Relaxed structures from a DFT study of the 180° domain wall on (11-20) in wurtzite Al0.917La0.083N

They can include metastable forms and reference structures, such as a clean host or a free molecule. Learned potentials proposed many of the starting structures, and made any amorphous part.

The alloy with the wall at one place (Al110La10N120), relaxed in r2SCAN+rVV10:
240
Lattice="10.1783 0 -0.0047 0 10.9867 0.0115 -0.0113 2.7708 23.8673" pbc="T T T"
N 5.491 10.088 0.5
La 7.839 10.453 0.582
Al 4.81 8.447 0.74
N 8.001 3.016 0.789
N 0.311 4.829 0.841
Al 7.413 4.84 0.762
N 8.062 8.231 0.777
Al 9.948 8.366 0.827
N 2.854 8.522 0.833
N 0.206 10.276 0.837
Al 2.147 10.263 0.842
Al 9.922 3.051 0.862
Al 2.205 4.857 0.861
N 5.452 4.899 0.881
N 2.803 3.087 0.951
Al 4.771 3.14 0.975
N 8.097 5.819 2.188
N 2.768 5.836 2.34
Al 4.644 5.816 2.317
N 5.427 7.576 2.321
Al 7.386 7.558 2.321
N 0.273 2.13 2.425
Al 2.138 2.109 2.431
Al 9.964 5.76 2.399
N 0.382 7.595 2.418
Al 2.265 7.629 2.403
N 2.525 11.235 2.422
La 4.893 11.257 2.357
Al 9.982 0.299 2.542
Al 7.494 2.184 2.491
N 5.617 2.482 2.513
N 7.989 0.374 2.695
N 4.731 4.867 3.913
N 8.017 8.474 3.917
N 2.772 2.92 4.014
Al 4.66 3.036 4.007
N 0.391 4.867 4.009
Al 2.426 4.862 3.989
Al 4.886 8.386 3.967
N 2.926 8.505 4.01
Al 9.911 8.499 3.959
N 8.158 2.864 4.092
Al 9.999 3.035 4.059
La 7.132 4.903 4.067
N 0.326 10.315 4.082
Al 2.231 10.316 4.057
Al 7.44 10.296 4.155
N 5.547 10.11 4.382
N 5.622 7.284 5.292
N 5.448 2.136 5.491
Al 4.659 5.717 5.526
N 0.309 7.637 5.535
Al 7.484 7.609 5.538
N 0.39 2.091 5.638
Al 2.277 2.085 5.63
Al 7.419 2.066 5.598
Al 10.011 5.786 5.604
Al 2.178 7.632 5.58
N 2.915 11.246 5.614
Al 4.865 11.34 5.645
N 8.043 11.28 5.65
Al 9.918 11.291 5.613
N 2.774 5.825 5.683
N 8.196 5.933 5.854
N 5.613 4.724 6.804
Al 4.876 3.012 7.093
La 4.931 8.642 7.108
N 7.912 8.636 7.076
Al 9.907 8.563 7.102
N 8.003 3.024 7.173
Al 9.92 3.002 7.181
N 2.93 3.06 7.173
N 0.3 4.806 7.18
Al 2.17 4.846 7.198
Al 7.493 4.865 7.184
N 2.577 8.548 7.174
N 0.297 10.397 7.189
Al 2.196 10.396 7.201
Al 7.451 10.509 7.223
N 5.586 10.813 7.276
Al 7.367 2.176 8.749
N 0.204 7.59 8.674
Al 2.088 7.611 8.726
Al 7.579 7.726 8.707
N 2.914 11.319 8.745
Al 9.922 11.321 8.746
N 0.384 2.128 8.761
Al 2.303 2.15 8.76
N 5.429 2.304 8.814
La 4.913 5.727 8.818
Al 9.912 5.734 8.755
N 2.559 5.788 8.784
N 8.019 11.409 8.76
Al 4.832 11.46 8.83
N 7.92 5.765 8.85
N 5.755 7.827 9.142
N 8.219 8.846 10.037
N 2.827 8.565 10.243
Al 10.025 8.613 10.23
N 8.005 2.948 10.341
N 0.3 4.763 10.318
N 0.417 10.423 10.275
Al 2.291 10.409 10.323
Al 7.36 10.479 10.255
N 2.89 3.038 10.37
Al 9.907 2.967 10.352
Al 7.458 4.717 10.448
Al 2.164 4.82 10.36
Al 4.724 8.663 10.437
N 5.415 10.451 10.367
Al 4.815 3.035 10.483
N 5.579 4.74 10.763
N 0.391 7.531 11.705
La 7.375 7.571 11.723
Al 9.817 11.237 11.782
N 0.326 2.033 11.933
Al 2.268 2.057 11.914
Al 7.328 2.103 11.905
N 8.17 5.501 11.917
N 2.773 5.72 11.907
Al 10.024 5.724 11.861
Al 2.41 7.593 11.869
N 2.894 11.27 11.908
Al 4.831 11.318 11.935
N 7.885 11.318 11.861
N 5.399 2.083 11.961
Al 4.681 5.78 12.04
N 4.91 7.663 12.038
N 9.792 10.093 13.244
Al 0.363 8.424 13.347
Al 0.433 3.088 13.541
N 7.416 3.065 13.541
N 10.12 4.83 13.516
Al 7.926 10.347 13.527
N 2.355 2.99 13.585
Al 5.509 3.102 13.559
Al 2.866 4.815 13.606
N 4.789 4.833 13.633
Al 8.167 4.771 13.591
N 2.309 8.559 13.577
Al 5.383 8.58 13.629
Al 3.05 10.321 13.569
N 4.939 10.379 13.566
N 7.225 8.667 13.762
N 9.778 7.423 14.706
Al 0.396 5.757 15.045
La 0.386 11.344 15.038
Al 3.082 2.148 15.128
N 4.971 2.156 15.103
Al 7.972 2.226 15.119
N 9.832 2.504 15.126
N 7.406 5.743 15.079
N 2.309 5.829 15.137
Al 5.491 5.758 15.089
Al 3.032 7.608 15.098
N 4.909 7.566 15.105
Al 7.941 7.582 15.067
N 2.73 11.284 15.15
Al 5.519 11.313 15.113
N 7.48 11.353 15.115
N 4.869 4.847 16.609
N 2.321 3.07 16.67
Al 5.503 3.081 16.656
N 7.41 3.103 16.699
Al 0.384 3.184 16.716
Al 2.953 4.892 16.691
Al 8.033 4.915 16.692
N 9.965 5.001 16.72
La 0.361 8.465 16.657
Al 5.517 8.471 16.666
N 2.686 8.576 16.689
Al 3.164 10.383 16.736
N 7.505 8.488 16.754
N 5.081 10.362 16.753
Al 7.88 10.412 16.782
N 9.712 10.546 16.981
N 4.88 7.451 18.101
Al 2.928 2.152 18.244
N 4.842 2.167 18.161
Al 8.038 2.18 18.227
Al 5.484 5.707 18.159
N 2.314 11.316 18.221
N 9.969 2.222 18.283
N 2.318 5.803 18.262
N 7.422 5.798 18.283
Al 3.022 7.587 18.264
Al 5.491 11.415 18.293
Al 0.432 5.75 18.358
Al 8.095 7.594 18.373
Al 0.395 11.397 18.354
N 7.382 11.369 18.366
N 9.957 7.457 18.603
N 4.739 4.748 19.571
Al 5.443 3.035 19.718
N 7.396 3.119 19.73
Al 2.885 4.84 19.817
Al 8.157 4.899 19.799
Al 0.41 3.034 19.881
N 2.304 3.009 19.855
N 10.063 4.818 19.89
N 2.426 8.58 19.869
N 7.813 8.658 19.901
Al 2.864 10.501 19.87
Al 8.162 10.488 19.873
N 10.077 10.465 19.926
N 4.719 10.805 19.877
Al 0.441 8.581 19.955
La 5.481 8.656 19.978
N 7.868 5.937 21.341
Al 7.969 13.243 21.292
Al 8.287 7.711 21.436
N 4.816 13.255 21.378
N 2.38 5.733 21.503
Al 0.427 5.784 21.471
N -0.003 7.654 21.549
Al 0.41 11.345 21.507
N 2.299 11.353 21.497
N 7.406 11.383 21.472
Al 5.449 11.459 21.485
Al 2.92 13.153 21.452
N 9.903 13.151 21.473
La 5.528 5.609 21.571
Al 2.812 7.631 21.569
N 4.619 7.653 21.825
N 7.227 3.463 22.539
Al 8.192 5.004 22.905
N 7.4 8.528 22.914
N 4.84 10.376 22.944
Al 5.416 3.032 22.959
Al 0.419 3.074 22.992
Al 8.052 10.297 22.956
Al 2.91 10.375 23.005
N 9.997 10.354 22.977
N 2.282 3.02 23.051
N 10.074 4.864 23.075
Al 0.432 8.597 23.079
N 2.3 8.617 23.1
Al 5.444 8.62 23.114
Al 2.852 4.827 23.19
N 4.695 4.627 23.518

The alloy with the wall at one place (Al110La10N120), relaxed in r2SCAN+rVV10:
240
Lattice="10.1783 0 0 0 10.9867 0 -0.0491 2.8342 23.8615" pbc="T T T"
N 0.543 10.141 0.546
N 0.329 4.831 0.738
Al 10.08 8.453 0.709
Al 2.39 10.3 0.746
Al 4.776 3.03 0.832
N 2.884 3.054 0.782
Al 9.928 3.095 0.79
Al 2.266 4.825 0.831
N 2.957 8.501 0.791
Al 4.801 8.505 0.812
N 5.354 10.284 0.823
N 7.984 2.935 0.872
Al 7.331 4.705 0.871
N 5.416 4.774 0.922
Al 7.252 10.346 0.951
N 8.202 8.755 1.242
N 0.549 7.388 2.053
La 9.864 0.339 2.308
Al 9.936 5.721 2.28
N 7.986 5.814 2.339
Al 2.365 7.532 2.31
N 5.383 7.558 2.31
N 2.844 0.3 2.361
N 5.313 2.122 2.371
Al 2.327 2.191 2.375
Al 7.208 2.154 2.42
N 0.475 2.481 2.394
N 2.912 5.717 2.394
Al 4.801 5.733 2.371
Al 4.8 11.268 2.392
N 7.501 0.334 2.499
Al 7.275 7.634 2.464
Al 4.781 3.054 3.915
N 7.977 3.073 3.93
N 5.44 4.819 3.858
Al 7.357 4.887 3.932
Al 4.802 8.44 3.926
La 9.886 8.457 3.927
N 2.877 3.055 3.994
Al 9.921 3.156 3.984
Al 2.256 4.872 3.986
N 0.332 4.969 3.986
N 2.815 8.46 3.995
N 7.555 8.572 4.049
N 5.201 10.326 4.043
Al 2.408 10.384 4.05
Al 7.114 10.38 4.063
N 0.576 10.532 4.261
N 5.429 2.13 5.406
Al 4.806 5.664 5.408
N 5.413 7.396 5.361
Al 2.236 2.144 5.546
Al 7.351 2.143 5.479
N 8.005 5.803 5.485
N 7.98 11.321 5.51
N 0.319 2.208 5.571
N 2.87 5.746 5.599
Al 9.895 5.732 5.622
Al 2.192 7.544 5.638
Al 7.269 7.571 5.576
Al 4.782 11.393 5.561
Al 9.895 11.383 5.637
N 2.894 11.313 5.666
N 0.341 7.442 5.869
N 5.583 4.649 6.746
Al 4.774 2.994 6.953
Al 7.436 4.813 6.991
N 7.984 3.004 7.058
N 2.854 3.071 7.104
N 7.92 8.622 7.112
N 5.59 10.812 7.144
Al 9.879 3.025 7.172
N 0.269 4.815 7.187
Al 2.182 4.861 7.182
N 2.426 8.564 7.231
Al 9.899 8.565 7.241
La 4.748 8.697 7.166
Al 2.085 10.421 7.187
N 0.189 10.455 7.242
Al 7.432 10.516 7.165
N 5.25 2.228 8.598
Al 7.182 2.212 8.561
N 7.929 5.82 8.605
Al 2.296 2.13 8.662
N 0.334 2.159 8.738
Al 9.883 5.789 8.718
Al 7.537 7.671 8.714
N 2.83 11.302 8.703
Al 4.767 11.427 8.706
La 5.065 5.606 8.755
N 2.58 5.788 8.808
Al 2.017 7.575 8.778
N 7.929 11.434 8.801
Al 9.854 11.399 8.788
N 0.091 7.634 8.855
N 5.674 7.696 8.895
N 7.123 3.378 10.028
N 4.872 10.276 10.242
Al 5.266 3.024 10.314
N 2.42 3.092 10.291
Al 7.979 4.968 10.324
Al 2.953 10.291 10.334
Al 0.572 3.143 10.35
N 9.907 4.844 10.427
N 7.6 8.541 10.383
N 2.239 8.553 10.392
Al 5.646 8.599 10.446
Al 8.033 10.318 10.377
N 9.955 10.438 10.436
Al 2.846 4.893 10.506
Al 0.302 8.604 10.467
N 4.689 4.703 10.858
N 4.722 1.861 11.616
La 8.199 2.13 11.649
Al 5.396 11.157 11.824
Al 2.799 2.067 11.865
Al 8.054 7.641 11.945
Al 2.931 7.656 11.916
N 4.855 7.693 11.893
N 7.267 11.061 11.902
N 2.397 11.179 11.915
N 0.358 2.155 11.966
Al 0.358 5.832 11.98
N 7.421 5.8 11.98
N 2.233 5.865 11.988
N 9.956 7.644 12.024
Al 0.543 11.247 11.964
Al 5.452 5.904 12.054
N 7.304 8.629 13.331
La 5.368 3.079 13.493
Al 0.503 8.568 13.539
N 2.417 8.563 13.522
Al 5.423 8.589 13.477
Al 2.972 10.382 13.531
N 4.861 10.41 13.486
Al 7.989 10.366 13.479
N 9.953 10.387 13.511
Al 0.541 3.076 13.606
N 2.522 3.085 13.588
Al 8.127 4.84 13.593
N 10.052 4.911 13.583
Al 2.892 5.007 13.566
N 4.718 5.266 13.61
N 7.731 3.043 13.667
N 7.287 5.498 15.136
N 0.116 7.657 15.119
Al 2.961 7.66 15.135
N 4.972 7.68 15.096
Al 5.456 11.2 15.101
N 7.438 11.249 15.142
Al 0.412 11.292 15.086
N 2.295 11.301 15.063
Al 2.924 2.106 15.235
Al 8.118 2.115 15.206
N 10.05 2.134 15.171
Al 0.498 5.824 15.157
N 2.374 5.829 15.188
Al 5.419 5.848 15.173
La 7.979 7.681 15.28
N 4.807 1.946 15.496
N 4.697 10.223 16.471
N 10.053 10.348 16.65
Al 0.43 3.124 16.706
N 2.305 3.126 16.707
Al 8.001 4.826 16.738
Al 2.951 4.909 16.739
N 4.861 4.91 16.698
N 9.932 4.931 16.698
Al 5.349 8.545 16.717
Al 0.529 8.567 16.707
N 2.372 8.567 16.721
Al 2.868 10.396 16.656
N 7.42 3.011 16.789
Al 5.459 3.143 16.793
Al 8.161 10.444 16.761
N 7.204 8.842 17.191
N 4.704 7.482 18.082
N 10.029 7.654 18.247
Al 0.36 11.38 18.25
N 2.327 11.388 18.23
La 5.586 11.455 18.209
Al 2.866 2.272 18.32
Al 8.195 2.263 18.344
N 10.08 2.278 18.296
Al 0.387 5.814 18.291
N 2.289 5.787 18.309
Al 5.452 5.8 18.263
N 7.418 5.903 18.283
Al 2.862 7.61 18.277
N 7.984 11.419 18.293
N 4.718 2.58 18.4
Al 8.135 7.724 18.417
N 7.411 3.186 19.84
Al 0.413 3.146 19.881
N 2.302 3.141 19.919
Al 5.468 3.251 19.933
Al 2.936 4.945 19.897
N 4.878 5.048 19.943
Al 8.027 4.966 19.867
N 9.944 4.952 19.885
N 2.336 8.541 19.894
Al 0.37 8.556 19.902
N 0.015 10.45 19.896
Al 2.737 10.459 19.882
Al 8.297 10.478 19.855
La 5.526 8.542 19.961
N 7.924 8.627 20.039
N 4.559 10.579 20.043
N 7.241 11.514 21.059
Al 5.349 11.47 21.405
Al 7.992 13.232 21.381
N 9.923 13.181 21.402
Al 0.411 5.785 21.495
N 2.291 5.796 21.478
N 7.432 5.784 21.473
Al 2.836 7.613 21.529
N 10.079 7.598 21.524
Al 0.453 11.394 21.484
N 2.328 11.421 21.512
Al 2.952 13.22 21.451
N 4.856 13.271 21.483
Al 5.489 5.789 21.587
Al 8.185 7.548 21.553
N 4.668 7.442 21.785
Al 0.47 3.08 22.921
N 10.043 10.389 22.936
N 2.397 3.156 22.983
Al 8.02 4.834 23.048
Al 2.964 4.919 23.01
N 7.282 8.221 23.015
Al 0.45 8.638 23.003
Al 2.945 10.411 22.989
N 4.976 10.378 23.007
N 7.404 3.029 23.06
Al 5.458 3.101 23.055
N 9.954 4.849 23.054
N 4.903 4.86 23.098
Al 5.357 8.443 23.132
N 2.357 8.636 23.052
La 7.668 10.451 23.081

The alloy with the wall at one place (Al110La10N120), relaxed in r2SCAN+rVV10:
240
Lattice="10.1783 0 0 0 10.9867 0 -0.0491 2.8342 23.8615" pbc="T T T"
N 0.551 10.143 0.549
N 0.331 4.838 0.738
Al 10.086 8.456 0.71
Al 2.399 10.306 0.75
Al 4.782 3.035 0.844
N 2.891 3.061 0.785
Al 9.933 3.101 0.788
Al 2.27 4.831 0.831
N 2.962 8.505 0.789
Al 4.805 8.508 0.816
N 5.359 10.286 0.832
N 7.989 2.935 0.874
Al 7.338 4.707 0.877
N 5.424 4.779 0.937
Al 7.256 10.346 0.955
N 8.207 8.756 1.247
N 0.552 7.391 2.054
La 9.863 0.358 2.294
Al 9.935 5.728 2.281
N 7.985 5.817 2.347
Al 2.368 7.54 2.307
N 5.386 7.565 2.317
N 2.86 0.312 2.358
Al 4.813 0.292 2.401
N 5.317 2.136 2.393
Al 2.336 2.2 2.38
Al 7.212 2.16 2.425
N 0.485 2.493 2.391
N 2.917 5.725 2.39
Al 4.807 5.739 2.388
N 7.499 0.338 2.5
Al 7.278 7.638 2.47
Al 4.784 3.072 3.939
N 7.982 3.076 3.928
N 5.443 4.832 3.891
Al 7.359 4.89 3.947
Al 4.8 8.456 3.926
La 9.891 8.483 3.916
N 2.883 3.07 3.997
Al 9.928 3.163 3.981
Al 2.251 4.883 3.975
N 0.325 4.977 3.984
N 2.817 8.477 3.982
Al 2.418 10.404 4.043
N 7.557 8.575 4.054
N 5.208 10.347 4.065
Al 7.12 10.384 4.064
N 0.589 10.556 4.236
Al 4.795 5.68 5.438
N 5.401 7.414 5.362
N 5.439 2.178 5.452
Al 7.36 2.151 5.481
N 7.98 5.801 5.512
N 7.992 11.326 5.503
N 0.337 2.218 5.561
Al 2.26 2.166 5.558
Al 9.87 5.739 5.619
N 2.858 5.758 5.575
Al 2.19 7.562 5.623
Al 7.262 7.57 5.576
Al 4.795 11.434 5.581
Al 9.914 11.394 5.624
N 2.909 11.34 5.657
N 0.334 7.448 5.851
N 5.542 4.737 6.855
Al 4.833 3.028 7.038
N 7.976 3.018 7.037
N 2.892 3.086 7.129
Al 7.406 4.839 7.052
Al 2.136 4.87 7.124
N 7.885 8.601 7.123
La 4.776 8.735 7.147
Al 9.878 3.024 7.154
N 0.226 4.816 7.174
N 2.461 8.601 7.184
Al 9.884 8.563 7.227
N 0.207 10.447 7.203
Al 2.116 10.453 7.167
Al 7.448 10.516 7.151
N 5.603 10.868 7.171
Al 7.378 2.213 8.612
N 0.368 2.123 8.699
Al 2.261 2.163 8.688
N 2.483 5.843 8.694
N 7.874 5.797 8.694
Al 9.854 5.787 8.745
Al 2.026 7.653 8.744
N 2.905 11.322 8.732
N 5.426 2.316 8.757
La 4.831 5.664 8.83
N 0.138 7.644 8.826
Al 7.465 7.66 8.75
Al 9.876 11.331 8.791
N 7.966 11.36 8.796
Al 4.852 11.473 8.775
N 5.633 7.752 8.984
N 8.162 3.22 9.986
N 2.758 3.163 10.227
Al 4.646 3.057 10.335
Al 10.005 3.073 10.274
Al 2.09 4.933 10.306
N 2.876 8.544 10.256
N 7.99 8.514 10.328
N 0.356 10.346 10.268
Al 7.38 10.28 10.296
Al 2.23 10.351 10.263
N 5.429 10.418 10.315
N 0.235 4.926 10.365
Al 7.475 4.91 10.385
Al 4.804 8.603 10.378
Al 9.863 8.572 10.396
N 5.612 4.621 10.838
La 7.302 2.047 11.71
N 4.72 1.977 11.764
N 2.796 5.822 11.81
Al 2.3 7.636 11.84
Al 7.288 7.621 11.827
N 8.19 11.018 11.799
Al 4.577 11.188 11.811
N 0.357 2.125 11.864
Al 2.461 2.12 11.891
Al 9.944 5.888 11.923
N 5.336 7.624 11.874
N 0.375 7.669 11.91
N 2.662 11.176 11.885
Al 10.083 11.253 11.879
Al 4.734 5.867 11.986
N 8.025 5.86 11.966
N 7.311 8.708 13.332
N 2.48 8.53 13.533
Al 5.425 8.621 13.489
Al 8.138 10.337 13.503
N 4.836 10.412 13.495
Al 0.376 3.035 13.551
N 2.407 3.065 13.604
La 5.38 3.144 13.643
Al 8.204 4.827 13.61
N 10.137 4.928 13.58
Al 2.782 4.952 13.571
Al 0.564 8.575 13.571
N 10.071 10.333 13.591
Al 2.906 10.354 13.581
N 7.881 3.042 13.674
N 4.628 5.214 13.666
N 7.266 5.459 15.108
N 0.112 7.644 15.115
Al 2.995 7.638 15.136
N 4.992 7.668 15.09
Al 5.459 11.193 15.095
Al 0.446 11.278 15.122
N 2.31 11.289 15.103
N 7.451 11.251 15.114
Al 2.882 2.101 15.237
Al 8.152 2.094 15.217
N 10.062 2.104 15.194
Al 0.508 5.818 15.165
N 2.369 5.828 15.198
Al 5.413 5.844 15.17
La 7.977 7.654 15.213
N 4.777 1.926 15.537
N 4.72 10.202 16.472
Al 0.431 3.116 16.708
N 2.304 3.123 16.723
Al 7.991 4.81 16.73
Al 2.95 4.901 16.742
N 4.864 4.898 16.699
N 9.924 4.92 16.696
Al 5.378 8.528 16.714
Al 0.532 8.554 16.707
N 2.38 8.554 16.716
N 10.062 10.338 16.674
Al 2.891 10.379 16.672
N 7.411 2.994 16.788
Al 5.451 3.129 16.825
Al 8.169 10.429 16.752
N 7.236 8.812 17.152
N 4.714 7.473 18.077
N 10.039 7.641 18.248
N 2.342 11.378 18.241
La 5.58 11.445 18.214
Al 8.194 2.248 18.345
Al 2.867 2.267 18.329
N 10.08 2.266 18.301
Al 0.389 5.804 18.29
N 2.293 5.779 18.311
Al 5.457 5.79 18.266
N 7.42 5.888 18.277
Al 2.869 7.602 18.275
Al 0.374 11.37 18.257
N 7.971 11.404 18.287
N 4.717 2.572 18.425
Al 8.145 7.71 18.399
N 7.415 3.177 19.843
Al 0.413 3.139 19.884
N 2.302 3.137 19.927
Al 5.474 3.247 19.949
Al 2.939 4.939 19.902
N 9.948 4.945 19.887
Al 8.031 4.958 19.865
Al 0.375 8.549 19.899
N 2.343 8.535 19.894
N 0.017 10.444 19.9
Al 2.746 10.451 19.892
Al 8.298 10.468 19.852
N 4.883 5.045 19.95
La 5.53 8.528 19.965
N 7.925 8.615 20.025
N 4.567 10.566 20.054
N 7.249 11.507 21.062
Al 5.357 11.464 21.41
Al 7.997 13.226 21.386
N 9.928 13.178 21.407
Al 0.415 5.782 21.496
N 2.296 5.794 21.481
N 7.436 5.78 21.472
Al 8.189 7.544 21.549
Al 2.84 7.611 21.532
N 10.082 7.596 21.524
Al 0.456 11.391 21.485
N 2.332 11.419 21.515
Al 2.957 13.218 21.456
N 4.861 13.266 21.493
Al 5.494 5.787 21.595
N 4.672 7.439 21.795
Al 0.477 3.08 22.922
N 10.045 10.39 22.939
N 2.404 3.158 22.985
Al 2.971 4.921 23.015
N 7.287 8.217 23.016
Al 0.453 8.639 23.001
Al 2.95 10.411 22.992
N 4.983 10.377 23.014
N 7.409 3.026 23.063
Al 5.462 3.1 23.063
Al 8.025 4.832 23.05
N 9.959 4.848 23.057
N 4.911 4.861 23.109
Al 5.361 8.443 23.14
N 2.36 8.637 23.051
La 7.673 10.449 23.087

The alloy with the wall at one place (Al110La10N120), relaxed in r2SCAN+rVV10:
240
Lattice="10.1783 0 0 0 10.9867 0 -0.0491 2.8342 23.8615" pbc="T T T"
N 0.545 10.145 0.551
N 0.329 4.839 0.739
Al 10.08 8.457 0.711
Al 2.393 10.306 0.75
Al 4.775 3.035 0.841
N 2.884 3.062 0.784
Al 9.931 3.102 0.792
Al 2.266 4.832 0.832
N 2.956 8.506 0.789
Al 4.8 8.508 0.814
N 5.354 10.285 0.83
N 7.987 2.94 0.878
Al 7.33 4.708 0.883
N 5.415 4.777 0.935
Al 7.251 10.347 0.955
N 8.203 8.758 1.246
N 0.549 7.392 2.054
La 9.859 0.355 2.3
Al 9.934 5.728 2.281
N 7.985 5.818 2.346
Al 2.365 7.54 2.308
N 5.383 7.564 2.315
N 2.857 0.311 2.358
Al 4.809 0.29 2.397
N 5.315 2.132 2.384
Al 2.334 2.198 2.38
Al 7.209 2.159 2.421
N 0.484 2.49 2.391
N 2.914 5.725 2.392
Al 4.803 5.74 2.383
N 7.496 0.338 2.498
Al 7.275 7.637 2.467
Al 4.784 3.068 3.928
N 7.985 3.075 3.922
N 5.444 4.829 3.878
Al 7.361 4.888 3.942
Al 4.799 8.453 3.927
La 9.891 8.475 3.921
N 2.884 3.067 3.998
Al 9.93 3.16 3.98
Al 2.254 4.881 3.978
N 0.329 4.975 3.983
N 2.818 8.472 3.983
Al 2.42 10.398 4.042
N 7.556 8.572 4.051
N 5.207 10.341 4.054
Al 7.118 10.38 4.059
N 0.591 10.547 4.237
N 5.442 2.161 5.428
Al 4.803 5.676 5.424
N 5.399 7.413 5.366
Al 7.363 2.144 5.468
N 7.991 5.804 5.498
N 8 11.319 5.495
N 0.343 2.211 5.558
Al 2.264 2.16 5.56
Al 9.878 5.738 5.616
N 2.865 5.751 5.585
Al 2.204 7.559 5.63
Al 7.262 7.567 5.571
Al 4.796 11.418 5.571
Al 9.92 11.387 5.623
N 2.911 11.334 5.658
N 0.347 7.444 5.854
N 5.568 4.714 6.812
Al 4.839 3.014 7.003
N 7.985 3.008 7.018
Al 7.426 4.832 7.032
Al 9.881 3.016 7.146
N 2.896 3.083 7.137
Al 2.133 4.859 7.129
N 7.886 8.597 7.117
Al 7.454 10.511 7.141
N 0.232 4.808 7.169
N 2.483 8.588 7.197
Al 9.888 8.557 7.223
La 4.8 8.719 7.179
N 0.215 10.438 7.205
Al 2.126 10.439 7.17
N 5.609 10.852 7.154
Al 7.365 2.206 8.589
N 0.382 2.119 8.697
Al 2.274 2.148 8.698
N 5.414 2.301 8.69
N 2.469 5.82 8.723
N 7.907 5.804 8.662
Al 9.886 5.785 8.742
Al 7.474 7.653 8.747
N 2.902 11.309 8.733
La 4.816 5.628 8.768
N 0.157 7.644 8.816
Al 2.042 7.645 8.764
Al 9.884 11.327 8.789
N 7.973 11.363 8.786
Al 4.853 11.455 8.764
N 5.644 7.687 9.004
N 8.165 3.242 9.924
Al 9.993 3.091 10.232
Al 4.675 3.005 10.295
N 2.758 3.107 10.294
Al 2.131 4.917 10.349
Al 7.465 4.928 10.319
N 2.876 8.521 10.291
N 8.005 8.535 10.303
Al 7.358 10.299 10.274
N 0.356 10.364 10.293
Al 2.253 10.352 10.282
N 5.411 10.354 10.251
N 0.265 4.92 10.373
Al 4.823 8.568 10.38
Al 9.88 8.567 10.372
N 5.602 4.613 10.745
N 5.044 1.866 11.609
La 7.388 2.182 11.753
Al 7.357 7.656 11.849
N 8.087 11.037 11.843
Al 4.663 11.135 11.82
N 0.221 2.141 11.898
Al 2.222 2.105 11.927
N 2.897 5.791 11.901
N 8.014 5.844 11.933
Al 9.91 5.839 11.945
N 0.39 7.634 11.895
Al 2.295 7.629 11.91
N 5.423 7.684 11.926
N 2.756 11.218 11.896
Al 9.952 11.231 11.889
Al 4.843 5.866 11.983
N 8.041 8.624 13.27
Al 9.962 8.575 13.41
Al 7.375 10.341 13.402
N 5.427 10.383 13.399
La 5.024 3.036 13.533
N 0.323 4.917 13.493
Al 2.238 4.856 13.482
N 5.497 5.227 13.532
N 2.9 8.56 13.469
Al 4.816 8.577 13.481
Al 2.225 10.332 13.477
N 0.321 10.363 13.46
N 2.618 3.007 13.567
Al 9.938 3.11 13.558
Al 7.406 5.004 13.555
N 7.991 3.236 13.749
N 2.409 5.805 15.142
Al 0.475 5.853 15.15
Al 2.94 7.623 15.142
N 4.978 7.649 15.131
N 0.084 7.67 15.055
Al 5.431 11.193 15.123
Al 0.388 11.304 15.113
N 2.275 11.294 15.117
N 9.98 2.107 15.207
Al 5.471 5.857 15.225
N 7.412 11.278 15.163
Al 2.846 2.073 15.256
Al 8.063 2.14 15.274
N 7.36 5.615 15.299
La 7.897 7.76 15.36
N 4.774 1.908 15.566
N 4.663 10.193 16.448
Al 0.417 3.121 16.702
N 2.286 3.119 16.714
Al 2.937 4.9 16.72
N 4.845 4.896 16.695
N 9.956 4.928 16.7
N 2.343 8.542 16.709
Al 5.308 8.534 16.749
Al 0.501 8.559 16.667
N 10.017 10.338 16.652
Al 2.848 10.376 16.654
N 7.393 3.039 16.829
Al 5.442 3.138 16.823
Al 8.037 4.846 16.797
Al 8.136 10.471 16.785
N 7.137 8.899 17.284
N 4.677 7.466 18.104
N 10.009 7.656 18.232
N 2.317 11.377 18.233
La 5.56 11.443 18.191
Al 2.854 2.267 18.328
N 10.069 2.281 18.302
Al 0.385 5.815 18.295
N 2.282 5.778 18.303
Al 5.442 5.79 18.279
N 7.409 5.917 18.328
Al 2.837 7.601 18.283
Al 0.35 11.38 18.256
N 7.96 11.442 18.314
Al 8.181 2.276 18.372
N 4.705 2.576 18.427
Al 8.12 7.738 18.451
Al 0.406 3.148 19.886
N 2.293 3.139 19.925
N 7.406 3.197 19.865
Al 2.93 4.941 19.899
Al 8.021 4.975 19.895
N 9.94 4.955 19.89
N 2.319 8.54 19.894
Al 0.351 8.562 19.901
N 0.003 10.456 19.898
Al 2.73 10.455 19.886
Al 8.283 10.491 19.868
Al 5.463 3.247 19.952
N 4.871 5.044 19.956
La 5.529 8.539 19.967
N 4.555 10.575 20.044
N 7.929 8.639 20.07
N 7.235 11.523 21.075
Al 5.345 11.47 21.407
Al 7.989 13.237 21.398
N 9.919 13.184 21.41
Al 0.41 5.787 21.5
N 2.289 5.796 21.479
N 7.427 5.791 21.494
Al 2.831 7.615 21.531
N 10.078 7.598 21.529
Al 0.448 11.397 21.486
N 2.324 11.422 21.513
Al 2.947 13.221 21.456
N 4.849 13.269 21.496
Al 5.483 5.791 21.598
Al 8.185 7.551 21.575
N 4.663 7.444 21.795
Al 0.47 3.083 22.925
N 10.04 10.393 22.938
N 2.396 3.16 22.986
Al 2.963 4.923 23.014
N 7.278 8.224 23.03
Al 0.45 8.643 23.004
Al 2.944 10.414 22.991
N 4.973 10.378 23.01
N 7.402 3.034 23.07
Al 5.455 3.102 23.064
Al 8.018 4.837 23.06
N 4.901 4.861 23.108
N 9.954 4.851 23.059
Al 5.353 8.444 23.142
N 2.355 8.64 23.053
La 7.665 10.451 23.088
